Relaxed point defects in CuCd2GaS4 (I-4)

Each is one defect in a periodic cell, named by the atoms that it adds and removes. Nearby atoms may have rearranged, and its site needn't be the most stable one. Unless it was free, the lattice is the bulk crystal's, which may come from another functional.

Cu in place of one S atom (Cd12Cu7Ga6S23, charge -1), relaxed in r2SCAN:
48
Lattice="2.8115 -8.4346 -5.4967 2.8115 8.4346 -5.4967 8.4346 -2.8115 5.4967" pbc="T T T"
Cd 5.616 -2.741 -8.271
S 4.021 -1.369 -6.878
S 9.641 -1.368 -6.868
S 7.254 1.419 -6.877
S 3.992 4.272 -6.916
S 7.206 -4.017 -6.835
Cd 5.675 -5.527 -5.564
Cu 2.853 -2.799 -5.497
Cd 5.65 0.006 -5.457
Cd 5.644 5.582 -5.485
Cu 8.446 -2.736 -5.381
S 4.114 1.676 -4.357
S 9.98 -4.12 -4.314
S 12.676 -1.599 -4.152
S 9.873 1.674 -4.155
S 4.273 7.272 -4.159
S 7.037 -7.188 -4.115
S 4.282 -3.952 -4.098
S 6.936 3.945 -4.086
S 7.132 -1.443 -3.984
Ga 11.269 -2.888 -2.864
Cd 2.825 -5.592 -2.754
Cd 8.546 -5.553 -2.804
Ga 5.72 -2.746 -2.757
Cd 2.878 0.121 -2.823
Ga 5.63 -8.413 -2.739
Cd 8.369 5.505 -2.71
Ga 5.417 2.667 -2.637
Cd 8.476 0.352 -2.393
S 10.049 -1.5 -1.536
S 10.079 -7.029 -1.364
S 6.85 -4.208 -1.397
S 4.451 -1.368 -1.384
S 1.239 1.42 -1.339
S 10.053 4.173 -1.34
Cu 6.334 1.117 -1.242
Cd 8.42 2.36 -0.353
Cu 11.106 0.023 -0.177
Cd 8.498 -2.805 -0.065
Cd 8.429 -8.413 0.009
Cu 5.604 -5.56 0.008
Cu 5.374 -0.41 0.413
S 9.89 -4.38 1.365
S 9.888 1.176 1.428
S 7.109 -1.3 1.464
Ga 8.453 -5.548 2.704
Ga 8.492 0.014 2.782
Cu 8.44 -2.816 5.477

Cu in place of one S atom (Cd12Cu7Ga6S23, charge -3), relaxed in r2SCAN:
48
Lattice="2.8115 -8.4346 -5.4967 2.8115 8.4346 -5.4967 8.4346 -2.8115 5.4967" pbc="T T T"
Cd 5.58 -2.738 -8.381
Cd 5.662 2.783 -8.196
S 3.994 -1.429 -6.894
S 9.709 -1.403 -6.884
S 7.301 1.341 -6.863
S 4.001 4.195 -6.863
S 7.115 -3.841 -6.764
Cd 5.787 -5.622 -5.661
Cu 2.854 -2.919 -5.556
Cu 2.88 -8.388 -5.482
Cd 5.683 -0.124 -5.49
Cd 11.199 0.024 -5.404
Cu 8.466 2.799 -5.419
Cd 5.676 5.497 -5.433
Cu 8.503 -2.727 -5.339
S 4.153 1.433 -4.269
S 7.127 -7.27 -4.22
S 4.259 -4.104 -4.164
S 9.973 -4.037 -4.16
S 4.327 7.275 -4.172
S 12.672 -1.622 -4.104
S 7.099 -1.554 -3.96
S 9.755 1.514 -4.009
S 7.011 3.929 -4.045
Cd 2.656 -0.082 -2.926
Ga 5.736 -8.421 -2.773
Cd 8.492 -5.59 -2.839
Ga 5.637 -2.849 -2.813
Ga 11.208 2.748 -2.786
Ga 11.216 -2.809 -2.723
Cu 5.22 0.956 -2.361
Cd 7.886 0.306 -2.029
Ga 6.1 3.019 -1.731
S 4.357 -1.491 -1.455
S 10.014 -1.396 -1.452
S 10.02 -7.103 -1.41
S 6.804 -4.274 -1.41
S 1.236 1.435 -1.42
S 10.217 4.274 -1.423
Cd 8.369 2.615 -0.464
Cu 5.84 -0.024 -0.277
Cd 8.453 -2.82 -0.115
Cu 11.176 -0.035 -0.008
S 9.769 -4.564 1.242
S 7.054 -1.207 1.309
S 9.807 1.231 1.324
Cd 5.668 -2.899 2.687
Ga 8.461 0.006 2.686

Cu in place of one Ga atom (Cd12Cu7Ga5S24, charge -2), relaxed in r2SCAN:
48
Lattice="2.8115 -8.4346 -5.4967 2.8115 8.4346 -5.4967 8.4346 -2.8115 5.4967" pbc="T T T"
Cd 5.692 -2.858 -8.17
Ga 8.431 -0.011 -8.244
Cd 5.622 2.81 -8.203
S 7.269 -4.231 -6.857
S 4.003 -1.406 -6.884
S 9.64 -1.401 -6.872
S 7.251 1.38 -6.858
S 3.989 4.236 -6.859
Cd 5.672 -5.567 -5.545
Cu 8.394 -2.804 -5.507
Cd 11.237 -0.003 -5.5
Cd 5.68 5.579 -5.454
Cu 2.812 8.428 -5.494
Cd 5.555 0.044 -5.449
S 9.865 -3.992 -4.159
S 7.009 -7.257 -4.129
S 4.212 -4.012 -4.104
S 7.012 -1.591 -4.125
S 12.646 -1.614 -4.114
S 4.219 1.648 -4.14
S 9.851 1.611 -4.128
S 7.026 3.975 -4.145
S 4.227 7.231 -4.127
Cd 8.45 -5.622 -2.808
Ga 5.623 -2.783 -2.758
Ga 11.239 -2.829 -2.75
Cd 2.858 0.058 -2.822
Cu 5.626 2.809 -2.76
Cd 8.389 5.551 -2.816
Cd 8.353 0.064 -2.682
Ga 11.233 2.812 -2.74
S 10.05 -7.04 -1.382
S 6.844 -4.202 -1.413
S 4.421 -1.409 -1.381
S 10.036 -1.416 -1.413
S 1.204 1.414 -1.355
S 10.045 4.202 -1.361
S 6.781 1.422 -1.348
Cu 5.631 -5.591 -0.008
Cu 11.243 -5.622 0.004
Cd 8.437 -2.799 -0.012
Cu 5.648 -0.009 0.003
Cu 11.236 -0.034 -0.002
Cd 8.403 2.737 -0.042
S 9.815 -4.429 1.376
S 7.052 -1.212 1.403
S 9.85 1.199 1.395
Ga 8.463 -0.007 2.75

Cu in place of one Ga atom (Cd12Cu7Ga5S24, charge -1, atomic moments summing to 0.9 μB), relaxed in r2SCAN:
48
Lattice="2.8115 -8.4346 -5.4967 2.8115 8.4346 -5.4967 8.4346 -2.8115 5.4967" pbc="T T T"
Cd 5.696 -2.862 -8.185
Ga 8.424 -0.018 -8.237
Cd 5.627 2.815 -8.217
S 4.007 -1.413 -6.888
S 9.638 -1.405 -6.87
S 7.25 1.385 -6.859
S 3.992 4.234 -6.862
S 7.29 -4.246 -6.836
Cd 5.664 -5.592 -5.53
Cu 8.398 -2.809 -5.491
Cd 5.562 0.037 -5.477
Cd 11.238 -0.004 -5.5
Cu 2.815 8.424 -5.488
S 7.007 -7.266 -4.118
S 4.22 -4.012 -4.121
S 9.865 -3.993 -4.14
S 7.011 -1.593 -4.13
S 12.651 -1.61 -4.117
S 4.21 1.63 -4.14
S 9.843 1.616 -4.126
S 7.029 3.987 -4.147
S 4.229 7.222 -4.128
Cd 8.447 -5.628 -2.794
Ga 5.62 -2.794 -2.761
Ga 11.252 -2.817 -2.752
Cd 2.838 0.042 -2.806
Cu 5.62 2.816 -2.767
Cd 8.399 5.566 -2.806
Cd 8.355 0.065 -2.701
Ga 11.233 2.816 -2.741
S 10.049 -7.04 -1.378
S 6.839 -4.201 -1.411
S 4.429 -1.405 -1.386
S 10.034 -1.41 -1.408
S 1.198 1.412 -1.358
S 10.046 4.207 -1.364
S 6.76 1.439 -1.342
Cu 5.632 -5.588 -0.005
Cu 11.242 -5.619 0.005
Cd 2.863 -2.845 0.019
Cd 8.437 -2.807 -0.013
Cu 5.658 0 0.008
Cu 11.236 -0.031 0.006
Cd 8.408 2.764 -0.034
S 9.816 -4.432 1.373
S 7.052 -1.204 1.39
S 9.846 1.198 1.389
Ga 8.454 -0.004 2.756

Cd in place of one S atom (Cd13Cu6Ga6S23, charge -2), relaxed in r2SCAN:
48
Lattice="2.8115 -8.4346 -5.4967 2.8115 8.4346 -5.4967 8.4346 -2.8115 5.4967" pbc="T T T"
Cd 5.595 -2.916 -8.35
Ga 8.379 -0.03 -8.206
Cd 5.554 2.759 -8.193
S 3.874 4.23 -6.959
S 4.081 -1.49 -6.917
S 7.163 -4.104 -6.812
S 9.594 -1.416 -6.848
S 7.194 1.364 -6.839
Cd 5.612 -5.583 -5.548
Cd 11.223 -0.026 -5.503
Cd 5.484 5.505 -5.481
Cu 8.38 -2.785 -5.389
Cd 5.515 0.007 -5.431
S 9.892 -4.093 -4.231
S 12.634 -1.65 -4.153
S 9.957 1.73 -4.239
S 6.992 4.038 -4.158
S 6.95 -7.255 -4.113
S 4.12 -4.081 -4.134
S 6.937 -1.594 -4.073
S 4.293 1.791 -4.128
S 4.203 7.239 -4.129
Cd 2.862 0.163 -2.894
Cd 8.452 -5.601 -2.808
Ga 11.295 -2.978 -2.825
Ga 5.544 -2.847 -2.831
Cd 8.401 5.573 -2.748
Ga 5.888 2.84 -2.332
Cd 9.245 0.573 -1.977
Cd 6.588 0.293 -1.881
S 10.014 -7.057 -1.397
S 6.757 -4.227 -1.445
S 4.212 -1.53 -1.432
S 1.208 1.451 -1.42
S 10.174 4.308 -1.442
S 10.248 -1.667 -1.324
Cd 8.104 2.755 -0.651
Cu 11.246 -5.64 -0.062
Cd 8.353 -2.772 -0.121
Cu 5.573 -5.593 -0.018
Cu 0.044 0.041 -0.014
Cu 11.172 0.015 0.059
Cu 5.254 -0.384 0.232
S 9.905 -4.319 1.254
S 9.682 1.27 1.282
S 7.007 -1.227 1.387
Ga 8.506 -5.461 2.622
Ga 8.445 0.044 2.711

Cd in place of one S atom (Cd13Cu6Ga6S23, charge -4), relaxed in r2SCAN:
48
Lattice="2.8115 -8.4346 -5.4967 2.8115 8.4346 -5.4967 8.4346 -2.8115 5.4967" pbc="T T T"
S 6.773 -1.232 -9.502
Cd 5.234 -2.769 -8.112
Ga 8.219 -0.169 -8.035
S 7.201 -3.748 -6.981
S 4.009 4.261 -6.94
S 9.647 -1.394 -6.701
S 3.895 -1.18 -6.742
S 7.175 1.405 -6.743
Cd 6.276 -5.839 -5.809
Cu 2.855 -8.284 -5.451
Cu 2.856 -2.946 -5.533
Cd 5.416 5.747 -5.424
Cu 8.418 -2.792 -5.3
Cd 5.597 0.055 -5.284
S 4.451 -4.174 -4.361
S 7.077 4.213 -4.334
S 10.098 -3.825 -4.15
S 4.2 1.828 -4.215
S 12.707 -1.383 -4.117
S 6.767 -7.694 -4.011
S 7.045 -1.541 -3.994
S 9.8 1.701 -4.042
Cd 8.859 -6.073 -3.673
Ga 5.698 -2.981 -2.855
Cd 2.992 -5.484 -2.765
Cd 3.011 0.101 -2.809
Ga 11.265 -2.566 -2.736
Ga 5.736 3.084 -2.727
Cd 8.34 5.508 -2.575
Cd 8.076 0.232 -2.224
S 7.007 -4.413 -1.658
S 10.071 -7.056 -1.508
S 4.345 -1.666 -1.508
S 9.986 -1.313 -1.356
S 1.338 1.403 -1.358
S 10.196 4.268 -1.327
Cd 6.123 1.48 -0.892
Cd 8.416 2.716 -0.286
Cd 8.453 -2.975 -0.18
Cu 5.752 -5.515 -0.085
Cu 11.184 0.099 -0.062
Cd 8.394 -8.234 -0.005
Cu 5.417 -0.666 0.244
S 9.946 -4.438 1.329
S 9.788 1.166 1.416
S 7.121 -1.497 1.473
Ga 8.477 -5.539 2.695
Ga 8.477 -0.125 2.754

Cd in place of one S atom (Cd13Cu6Ga6S23, charge +1, atomic moments summing to 0.6 μB), relaxed in r2SCAN:
48
Lattice="2.8115 -8.4346 -5.4967 2.8115 8.4346 -5.4967 8.4346 -2.8115 5.4967" pbc="T T T"
Cd 5.657 -2.77 -8.219
Ga 8.404 0.016 -8.228
S 4.017 -1.398 -6.871
S 9.618 -1.365 -6.866
S 7.236 1.426 -6.876
S 3.999 4.262 -6.9
S 7.253 -4.173 -6.845
Cd 5.608 -5.565 -5.531
Cu 2.827 -2.802 -5.494
Cu 8.429 -2.769 -5.47
Cu 14.035 -2.805 -5.498
Cd 5.616 0.033 -5.519
S 9.898 -4.029 -4.204
S 4.141 1.645 -4.249
S 9.861 1.69 -4.183
S 6.978 4.03 -4.176
S 7.001 -7.191 -4.1
S 4.247 -3.961 -4.114
S 12.646 -1.592 -4.136
S 7.046 -1.538 -4.095
S 4.226 7.271 -4.137
Cd 2.817 -5.594 -2.766
Cd 8.488 -5.579 -2.76
Ga 11.29 -2.851 -2.794
Ga 5.663 -2.789 -2.753
Cd 8.684 -0.049 -2.842
Cd 2.783 0.077 -2.798
Ga 5.505 2.84 -2.848
Cd 8.371 5.572 -2.716
S 10.069 -7.012 -1.373
S 6.83 -4.192 -1.393
S 10.094 -1.485 -1.385
S 4.453 -1.339 -1.406
S 10.052 4.214 -1.378
S 1.193 1.419 -1.34
Cd 6.627 1.099 -1.225
Cu 11.197 0.039 -0.095
Cd 8.449 -8.415 -0.03
Cu 5.597 -5.568 -0.032
Cd 2.786 -2.768 -0.029
Cd 8.459 -2.847 -0.023
Cd 8.568 2.726 0.013
Cu 5.315 -0.429 0.447
S 9.859 -4.419 1.372
S 7.102 -1.27 1.44
S 9.91 1.155 1.438
Ga 8.444 -5.586 2.729
Ga 8.461 0.021 2.791

Cd in place of one S atom (Cd13Cu6Ga6S23, charge -1, atomic moments summing to 0.5 μB), loosely relaxed in r2SCAN:
48
Lattice="2.8115 -8.4346 -5.4967 2.8115 8.4346 -5.4967 8.4346 -2.8115 5.4967" pbc="T T T"
Cd 5.637 -2.852 -8.265
Ga 8.379 -0.006 -8.214
Cd 5.591 2.818 -8.246
S 3.89 4.239 -6.975
S 4.042 -1.442 -6.916
S 7.18 1.389 -6.865
S 7.233 -4.133 -6.825
S 9.572 -1.39 -6.833
Cd 5.649 -5.585 -5.535
Cd 11.225 -0.012 -5.516
Cd 5.517 5.574 -5.546
Cu 8.358 -2.743 -5.352
Cd 5.606 -0.042 -5.445
S 4.102 1.706 -4.373
S 9.923 -4.157 -4.323
S 9.922 1.75 -4.269
S 12.644 -1.626 -4.167
S 6.943 4.043 -4.168
S 6.981 -7.269 -4.105
S 4.219 -4.009 -4.134
S 4.213 7.237 -4.13
S 7.064 -1.453 -3.944
Ga 11.293 -2.967 -2.893
Cd 2.853 0.131 -2.858
Cd 8.476 -5.613 -2.811
Ga 5.639 -2.781 -2.8
Ga 5.511 2.755 -2.771
Cd 8.329 5.544 -2.685
Cd 9.11 0.578 -2.156
S 10.041 -1.663 -1.528
Cd 6.479 0.759 -1.545
S 10.044 -7.051 -1.386
S 6.783 -4.24 -1.448
S 4.321 -1.451 -1.41
S 1.23 1.412 -1.362
S 10.102 4.253 -1.4
Cd 8.437 2.545 -0.297
Cu 11.039 -0.043 -0.203
Cd 8.37 -2.84 -0.069
Cu 5.532 -5.568 -0.041
Cu 11.267 -5.637 -0.044
Cu 0.024 0.004 -0.011
Cu 5.313 -0.468 0.37
S 9.907 -4.356 1.296
S 9.839 1.147 1.408
S 7.051 -1.324 1.473
Ga 8.473 -5.484 2.637
Ga 8.45 -0.015 2.773

Cd in place of one Ga atom (Cd13Cu6Ga5S24, charge -1), loosely relaxed in r2SCAN:
48
Lattice="2.8115 -8.4346 -5.4967 2.8115 8.4346 -5.4967 8.4346 -2.8115 5.4967" pbc="T T T"
Cu 5.623 -0.003 -10.985
Cd 5.637 -2.809 -8.213
Ga 8.438 -0.007 -8.241
Cd 5.608 2.812 -8.2
S 3.967 -1.415 -6.897
S 9.639 -1.391 -6.861
S 7.246 1.381 -6.869
S 3.978 4.24 -6.862
S 7.134 -4.103 -6.709
Cd 5.599 -5.603 -5.464
Cd 5.59 -0.025 -5.53
Cu 8.437 -2.744 -5.444
S 4.091 1.503 -4.276
S 7.156 4.119 -4.278
S 9.872 -3.992 -4.16
S 7.015 -7.261 -4.126
S 4.186 -3.994 -4.082
S 7.002 -1.572 -4.107
S 12.652 -1.611 -4.115
S 9.846 1.614 -4.145
S 4.227 7.24 -4.121
Cd 8.469 -5.631 -2.812
Ga 5.62 -2.786 -2.754
Ga 11.241 -2.816 -2.762
Cd 2.791 -0.009 -2.79
Cd 5.621 2.809 -2.754
Cd 8.434 5.612 -2.753
Cd 8.416 0.032 -2.732
Ga 11.221 2.806 -2.75
S 10.059 -7.042 -1.382
S 6.862 -4.201 -1.446
S 4.429 -1.387 -1.39
S 10.021 -1.437 -1.425
S 10.058 4.206 -1.36
S 1.203 1.407 -1.349
S 6.924 1.298 -1.205
Cu 5.684 -5.622 -0.077
Cu 11.182 -0.011 -0.065
Cd 8.444 -8.433 -0.003
Cu 11.235 -5.628 0.007
Cd 2.823 -2.789 -0.023
Cd 8.428 -2.812 -0.018
Cd 8.478 2.782 0.024
Cu 5.625 -0.072 0.065
S 9.794 -4.451 1.363
S 7.081 -1.223 1.419
S 9.874 1.179 1.403
Ga 8.47 -0.004 2.762

Ga in place of one S atom (Cd12Cu6Ga7S23, charge +3), loosely relaxed in r2SCAN:
48
Lattice="2.8115 -8.4346 -5.4967 2.8115 8.4346 -5.4967 8.4346 -2.8115 5.4967" pbc="T T T"
Cd 5.677 -2.798 -8.178
S 4.01 -1.422 -6.864
S 9.608 -1.354 -6.877
S 7.245 1.434 -6.91
S 4.022 4.221 -6.883
S 7.301 -4.241 -6.782
Cd 5.633 0.032 -5.63
Cd 5.563 -5.645 -5.527
Cu 13.987 -2.837 -5.501
Cu 8.436 -2.72 -5.469
Cu 2.831 2.818 -5.533
Cd 5.548 5.651 -5.487
S 7.002 -7.223 -4.15
S 4.226 -4 -4.164
S 9.833 1.651 -4.167
S 7.035 4.025 -4.172
S 9.821 -3.962 -4.115
S 12.615 -1.612 -4.136
S 6.978 -1.534 -4.076
S 4.196 1.579 -4.124
S 4.198 7.259 -4.135
Ga 5.43 3.064 -2.964
Cd 8.819 -0.215 -2.945
Ga 5.599 -8.419 -2.763
Cd 2.809 -5.621 -2.805
Cd 8.441 -5.634 -2.764
Ga 5.639 -2.911 -2.786
Cd 2.592 0.028 -2.79
Ga 11.247 2.783 -2.755
Ga 11.288 -2.819 -2.733
Ga 6.098 0.506 -1.985
S 4.424 -1.364 -1.494
S 10.057 -7.005 -1.392
S 6.809 -4.233 -1.387
S 1.114 1.428 -1.352
S 10.041 4.225 -1.448
S 10.104 -1.49 -1.282
Cd 8.462 -8.412 -0.047
Cu 5.601 -5.619 -0.037
Cu 11.253 -5.631 -0.017
Cd 8.422 -2.901 -0.007
Cu 5.374 -0.345 0.294
Cd 8.764 3.077 0.315
S 9.824 -4.492 1.349
S 7.1 -1.216 1.349
S 9.903 1.171 1.4
Cd 5.592 -2.758 2.76
Ga 8.424 0.045 2.757

Ga in place of one S atom (Cd12Cu6Ga7S23, charge -1, atomic moments summing to 1.1 μB), relaxed in r2SCAN:
48
Lattice="2.8115 -8.4346 -5.4967 2.8115 8.4346 -5.4967 8.4346 -2.8115 5.4967" pbc="T T T"
Cd 5.62 -2.762 -8.215
Ga 8.412 0.015 -8.211
S 7.225 -4.139 -6.891
S 4.004 -1.376 -6.86
S 9.622 -1.376 -6.851
S 3.977 4.257 -6.915
S 7.225 1.412 -6.848
Cu 2.821 -8.416 -5.493
Cd 5.688 -5.576 -5.536
Cu 2.82 -2.813 -5.496
Cu 8.434 -2.817 -5.471
Cd 5.617 0.005 -5.45
Cd 5.585 5.635 -5.514
S 4.136 1.669 -4.278
S 9.941 -4.023 -4.2
S 9.865 1.673 -4.168
S 6.965 4.022 -4.171
S 7.005 -7.244 -4.089
S 4.25 -3.994 -4.128
S 7.065 -1.586 -4.109
S 12.66 -1.59 -4.133
S 4.227 7.266 -4.117
Cd 8.513 -5.595 -2.823
Ga 5.66 -2.784 -2.772
Ga 11.265 -2.824 -2.786
Cd 2.849 0.074 -2.81
Ga 5.567 2.723 -2.757
Cd 2.82 -5.598 -2.747
Cd 8.361 5.519 -2.694
Cd 8.464 0.129 -2.63
S 10.067 -7.038 -1.379
S 6.845 -4.206 -1.42
S 10.066 -1.452 -1.433
S 4.411 -1.415 -1.396
S 10.086 4.213 -1.35
S 1.239 1.416 -1.34
Ga 6.632 1.269 -1.22
Cu 11.152 0.051 -0.099
Cd 8.491 2.61 -0.111
Cd 8.431 -8.414 -0.002
Cu 5.615 -5.563 -0.018
Cd 8.447 -2.797 -0.047
Cu 5.506 -0.249 0.23
S 9.856 -4.398 1.356
S 7.069 -1.303 1.48
S 9.896 1.166 1.461
Ga 8.435 -5.568 2.713
Ga 8.468 -0.013 2.779

Ga in place of one S atom (Cd12Cu6Ga7S23, charge -3), relaxed in r2SCAN:
48
Lattice="2.8115 -8.4346 -5.4967 2.8115 8.4346 -5.4967 8.4346 -2.8115 5.4967" pbc="T T T"
Cd 5.529 -2.788 -8.232
Ga 8.372 0.007 -8.133
S 7.213 -4.086 -6.96
S 3.965 4.247 -6.93
S 9.623 -1.389 -6.798
S 3.987 -1.348 -6.845
S 7.177 1.412 -6.779
Cd 5.828 -5.609 -5.559
Cu 2.891 -8.372 -5.472
Cu 8.436 -2.872 -5.458
Cu 2.829 -2.837 -5.505
Cd 5.539 5.637 -5.501
Cd 5.581 -0.008 -5.367
S 4.157 1.727 -4.264
S 4.263 -4.069 -4.169
S 9.967 -3.988 -4.162
S 9.925 1.704 -4.203
S 7.003 4.082 -4.201
S 7.023 -1.662 -4.149
S 12.676 -1.585 -4.12
S 4.2 7.256 -4.067
S 6.967 -7.352 -4.045
Cd 8.541 -5.658 -2.935
Ga 5.648 -2.83 -2.796
Cd 2.93 0.092 -2.801
Cd 2.829 -5.599 -2.73
Ga 11.229 -2.773 -2.743
Ga 5.73 2.715 -2.7
Cd 8.262 0.305 -2.607
Cd 8.365 5.479 -2.616
S 6.881 -4.245 -1.469
S 10.026 -1.371 -1.466
S 10.084 -7.06 -1.405
S 4.379 -1.502 -1.401
S 1.292 1.443 -1.352
S 10.205 4.247 -1.348
Ga 6.516 1.25 -1.066
Cd 8.394 2.692 -0.318
Cd 8.445 -2.762 -0.098
Cu 11.133 0.052 -0.077
Cd 8.454 -8.41 0.005
Cu 5.635 -5.549 -0.021
Cu 5.507 -0.334 0.243
S 9.902 -4.359 1.327
S 9.818 1.21 1.39
S 7.054 -1.373 1.528
Ga 8.478 -5.543 2.678
Ga 8.488 -0.028 2.735

Ga in place of one S atom (Cd12Cu6Ga7S23, charge +2, atomic moments summing to 0.7 μB), relaxed in r2SCAN:
48
Lattice="2.8115 -8.4346 -5.4967 2.8115 8.4346 -5.4967 8.4346 -2.8115 5.4967" pbc="T T T"
Cd 5.672 -2.81 -8.264
Ga 8.39 0.009 -8.256
S 4.017 -1.442 -6.915
S 9.614 -1.37 -6.904
S 7.231 1.41 -6.892
S 4.026 4.259 -6.899
S 7.234 -4.21 -6.844
Cd 5.597 0.008 -5.577
Cd 5.559 -5.581 -5.532
Cu 8.434 -2.777 -5.531
Cu 8.402 2.821 -5.51
S 9.821 -3.994 -4.151
S 7.016 -1.594 -4.168
S 12.629 -1.615 -4.154
S 4.151 1.615 -4.224
S 4.218 7.262 -4.178
S 6.981 -7.188 -4.133
S 4.206 -3.977 -4.126
S 9.813 1.617 -4.146
S 6.971 3.961 -4.136
Cd 2.806 -5.629 -2.78
Ga 5.659 -2.835 -2.802
Ga 11.289 -2.837 -2.775
Cd 8.64 -0.157 -2.817
Cd 2.69 0.058 -2.842
Ga 5.478 2.819 -2.796
Cd 8.354 5.593 -2.767
Cd 8.432 -5.61 -2.736
Ga 6.398 0.726 -1.601
S 4.476 -1.297 -1.476
S 10.048 4.226 -1.454
S 10.041 -7.017 -1.38
S 6.783 -4.209 -1.38
S 1.157 1.427 -1.372
S 10.119 -1.499 -1.344
Cu 11.245 0.035 -0.096
Cd 8.424 -8.429 -0.031
Cu 11.254 -5.618 -0.023
Cd 8.439 -2.871 -0.044
Cd 2.811 -2.795 0
Cu 11.196 5.617 -0.033
Cd 8.732 3.037 0.254
Cu 5.373 -0.326 0.36
S 9.823 -4.462 1.339
S 7.085 -1.257 1.386
S 9.851 1.144 1.36
Ga 8.433 -5.646 2.705
Ga 8.412 0.024 2.773

Ga in place of one S atom (Cd12Cu6Ga7S23, charge -2, atomic moments summing to 0.6 μB), relaxed in r2SCAN:
48
Lattice="2.8115 -8.4346 -5.4967 2.8115 8.4346 -5.4967 8.4346 -2.8115 5.4967" pbc="T T T"
Cd 5.586 -2.794 -8.192
Ga 8.35 0.006 -8.134
S 7.252 -4.133 -6.918
S 3.978 -1.359 -6.872
S 3.972 4.267 -6.935
S 9.599 -1.392 -6.807
S 7.166 1.416 -6.79
Cu 2.859 -8.408 -5.481
Cd 5.776 -5.602 -5.539
Cu 2.831 -2.833 -5.509
Cd 5.561 5.654 -5.515
Cu 8.409 -2.838 -5.412
Cd 5.593 -0.045 -5.41
S 4.136 1.683 -4.307
S 9.988 -4.052 -4.232
S 4.277 -4.019 -4.153
S 9.933 1.714 -4.229
S 6.987 4.061 -4.202
S 7.084 -1.556 -4.061
S 12.675 -1.588 -4.135
S 4.197 7.245 -4.076
S 6.936 -7.315 -4.013
Cd 8.54 -5.644 -2.909
Cd 2.826 -5.588 -2.751
Ga 5.678 -2.793 -2.784
Ga 11.226 -2.798 -2.799
Cd 2.901 0.084 -2.796
Ga 5.663 2.668 -2.804
Cd 8.346 5.516 -2.654
Cd 8.346 0.461 -2.547
S 6.877 -4.233 -1.463
S 9.997 -1.388 -1.524
S 10.083 -7.061 -1.399
S 4.41 -1.451 -1.39
S 10.133 4.231 -1.358
S 1.277 1.417 -1.332
Ga 6.431 1.336 -1.008
Cd 8.537 2.521 -0.248
Cd 8.464 -2.78 -0.099
Cu 11.129 0.027 -0.144
Cd 8.444 -8.428 -0.014
Cu 5.627 -5.552 -0.032
Cu 5.476 -0.307 0.298
S 9.901 -4.362 1.331
S 9.896 1.144 1.45
S 7.073 -1.358 1.499
Ga 8.468 -5.533 2.675
Ga 8.481 -0.047 2.767

Ga in place of one Cu atom (Cd12Cu5Ga7S24, charge +2), loosely relaxed in r2SCAN:
48
Lattice="2.8115 -8.4346 -5.4967 2.8115 8.4346 -5.4967 8.4346 -2.8115 5.4967" pbc="T T T"
Cd 5.564 -2.883 -8.207
S 7.244 -4.219 -6.879
S 4.02 -1.397 -6.871
S 9.576 -1.385 -6.88
S 7.223 1.415 -6.858
S 3.989 4.205 -6.865
Cu 2.817 -2.797 -5.501
Cu 8.41 -2.807 -5.499
Cd 5.622 0.002 -5.473
Cd 5.688 -5.573 -5.429
S 9.845 -3.997 -4.157
S 12.65 -1.607 -4.166
S 4.203 7.23 -4.152
S 7.037 -7.256 -4.128
S 4.232 -3.978 -4.139
S 7.023 -1.616 -4.125
S 4.222 1.627 -4.12
S 9.845 1.645 -4.106
S 7.022 3.992 -4.108
Cd 2.889 -0.054 -2.792
Cd 8.434 -0.009 -2.754
Ga 5.631 -8.356 -2.726
Cd 2.863 -5.565 -2.732
Cd 8.429 -5.6 -2.748
Ga 11.215 -2.879 -2.732
Ga 5.644 -2.804 -2.747
Ga 5.622 2.799 -2.736
S 10.062 -7.025 -1.369
S 6.812 -4.211 -1.371
S 4.449 -1.423 -1.353
S 10.087 -1.418 -1.408
S 6.82 1.404 -1.373
S 10.04 4.213 -1.355
S 1.214 1.4 -1.349
Cd 8.365 -8.364 -0.074
Cd 2.859 -2.88 -0.063
Cu 5.622 -5.617 0.001
Cd 8.449 -2.807 -0.049
Cu 5.64 -0.008 -0.003
Cu 11.245 -0.032 -0.002
Cd 8.385 2.746 0.061
S 9.84 -4.415 1.36
S 7.039 -1.219 1.359
S 9.826 1.133 1.377
Ga 8.503 -5.65 2.711
Cd 5.555 -2.759 2.701
Ga 8.363 0.01 2.728
Ga 8.434 -2.812 5.484

Ga in place of one Cu atom (Cd12Cu5Ga7S24, charge +1, atomic moments summing to 0.7 μB), relaxed in r2SCAN:
48
Lattice="2.8115 -8.4346 -5.4967 2.8115 8.4346 -5.4967 8.4346 -2.8115 5.4967" pbc="T T T"
Cd 5.577 -2.885 -8.199
S 7.262 -4.226 -6.868
S 4.01 -1.395 -6.869
S 7.232 1.406 -6.867
S 3.983 4.223 -6.866
S 9.615 -1.396 -6.846
Cd 5.681 -5.591 -5.451
Cu 2.815 -2.804 -5.504
Cu 8.422 -2.809 -5.487
Cd 5.628 -0.003 -5.491
S 7.032 -7.257 -4.118
S 4.235 -3.989 -4.142
S 9.848 -4.001 -4.136
S 7.025 -1.614 -4.124
S 12.611 -1.573 -4.087
S 4.234 1.626 -4.143
S 9.832 1.619 -4.138
S 7.023 3.986 -4.115
S 4.258 7.176 -4.08
Ga 5.636 -2.802 -2.753
Cd 2.875 -0.037 -2.802
Ga 5.652 -8.394 -2.708
Cd 2.851 -5.562 -2.72
Cd 8.43 -5.606 -2.744
Ga 11.199 -2.845 -2.708
Cd 8.435 0.001 -2.747
Ga 5.621 2.801 -2.745
S 10.067 -7.028 -1.381
S 6.805 -4.209 -1.377
S 4.434 -1.425 -1.366
S 10.044 -1.415 -1.366
S 6.799 1.397 -1.378
S 1.249 1.456 -1.426
S 10.016 4.182 -1.411
Cd 8.406 -8.385 -0.048
Cu 5.618 -5.617 -0.008
Cd 2.847 -2.871 -0.04
Cd 8.426 -2.816 -0.016
Ga 0.018 0.008 -0.002
Cu 5.624 -0.014 -0.001
Cu 11.247 -0.023 -0.007
Cd 8.383 2.774 0.019
S 9.834 1.183 1.334
S 9.836 -4.431 1.358
S 7.03 -1.206 1.364
Ga 8.466 -5.664 2.694
Cd 5.562 -2.771 2.711
Ga 8.399 0.039 2.692
